Relaxed structures: CdS0.375Se0.5625Te0.0625/Zn0.5Cd0.5Te on ZnTe(001)

Each layer is strained to the substrate's lattice, and an alloy is one quasirandom cell.

Bulk Zn0.5Cd0.5Te, strained in its (001) plane (8 Cd, 16 Te and 8 Zn atoms), relaxed in r2SCAN+rVV10:
32
Lattice="8.6083 0 0 0 8.6083 0 0 0 13.1401" pbc="T T T"
Zn 0.04 0.039 0.886
Cd 4.262 0.049 0.883
Cd 0.048 4.259 0.885
Cd 4.257 4.255 0.886
Te 6.561 0.108 2.467
Te 2.045 0.008 2.591
Te 6.457 4.192 2.597
Te 2.151 4.31 2.726
Zn 2.116 2.114 4.173
Zn 6.506 2.104 4.168
Zn 2.105 6.507 4.174
Cd 6.494 6.496 4.164
Te 4.311 2.043 5.629
Te 4.196 6.561 5.746
Te 0.007 2.149 5.754
Te 0.103 6.457 5.866
Zn 0.034 0.034 7.329
Zn 4.269 0.039 7.322
Zn 0.037 4.269 7.332
Cd 4.26 4.263 7.329
Te 6.455 0.006 8.78
Te 2.151 0.102 8.9
Te 6.561 4.311 8.902
Te 2.039 4.197 9.028
Zn 2.101 2.102 10.607
Cd 6.498 2.113 10.616
Cd 2.112 6.497 10.612
Cd 6.509 6.507 10.616
Te 4.192 2.153 12.181
Te 0.107 2.041 12.32
Te 4.31 6.455 12.321
Te 0.007 6.56 12.453

A superlattice of the two layers (36 Cd, 9 S, 13 Se, 26 Te and 12 Zn atoms), relaxed in r2SCAN:
96
Lattice="8.6083 0 0 0 8.6083 0 0 0 37.6404" pbc="T T T"
Cd 4.241 4.243 0.661
Cd 0.069 4.268 0.749
Cd 0.012 0.032 0.815
Cd 4.299 0.056 0.759
S 2.182 0.044 2.193
S 6.433 0.038 2.169
S 2.19 4.257 2.184
Se 6.425 4.272 2.171
Cd 2.253 6.452 3.508
Cd 2.175 2.153 3.644
Cd 6.348 6.523 3.579
Cd 6.438 2.09 3.697
Se 0.019 2.127 5.179
Se 4.288 2.131 5.235
Te 0.019 6.475 5.159
Se 4.277 6.482 5.212
Cd 4.304 4.311 6.734
Cd 0.066 0.078 6.84
Cd 0 4.219 6.772
Cd 4.238 8.607 6.808
S 2.153 0.013 8.293
Se 6.456 0.012 8.283
Se 2.154 4.296 8.292
Se 6.454 4.295 8.289
Cd 2.094 6.52 9.742
Cd 2.099 2.094 9.763
Cd 6.516 2.152 9.832
Cd 6.524 6.46 9.809
S 0.025 2.135 11.25
Se 4.285 2.142 11.241
S 0.025 6.478 11.242
Se 4.287 6.47 11.24
Cd 0.064 4.31 12.61
Cd 4.242 4.299 12.741
Cd 0.001 8.606 12.674
Cd 4.308 0.009 12.774
S 2.129 0.009 14.099
S 6.482 0.02 14.108
S 2.112 4.289 14.139
Se 6.496 4.284 14.135
Cd 2.108 2.131 15.529
Cd 2.188 6.467 15.478
Cd 6.406 6.525 15.543
Cd 6.502 2.08 15.623
Se 4.272 2.15 17.048
Se 4.278 6.461 17.095
Se 0.038 2.031 17.19
Te 0.016 6.56 17.227
Cd 4.255 0.021 18.631
Cd 4.268 4.286 18.616
Zn 0.032 0.104 18.712
Cd 0.033 4.193 18.715
Te 6.533 0.109 20.256
Te 2.061 0.026 20.372
Te 6.426 4.197 20.387
Te 2.179 4.309 20.488
Zn 6.487 2.107 21.949
Zn 2.102 6.508 21.933
Cd 6.487 6.498 21.944
Zn 2.141 2.128 21.952
Te 4.312 2.048 23.426
Te 0.009 2.152 23.508
Te 4.186 6.561 23.518
Te 0.103 6.457 23.627
Zn 0.033 0.036 25.085
Zn 4.268 0.033 25.096
Zn 0.032 4.268 25.09
Cd 4.252 4.271 25.108
Te 6.458 0.006 26.541
Te 2.144 0.098 26.658
Te 6.562 4.313 26.665
Te 2.027 4.198 26.791
Zn 2.098 2.098 28.355
Cd 6.504 2.114 28.376
Cd 2.108 6.498 28.368
Cd 6.516 6.511 28.376
Te 4.189 2.15 29.921
Te 0.111 2.028 30.076
Te 4.309 6.451 30.066
Te 0.009 6.565 30.214
Zn 0.04 0.036 31.796
Cd 4.262 0.049 31.758
Cd 4.244 4.249 31.763
Cd 0.054 4.253 31.76
Te 6.545 0.113 33.359
Te 2.065 0.002 33.484
Te 6.455 4.186 33.452
Te 2.147 4.309 33.607
Zn 6.487 2.121 35.048
Cd 6.468 6.48 35.023
Zn 2.139 2.114 35.055
Zn 2.141 6.501 35.066
Te 4.313 2.11 36.514
Te 0.006 2.128 36.591
Te 0.091 6.477 36.694
Te 4.214 6.488 36.654
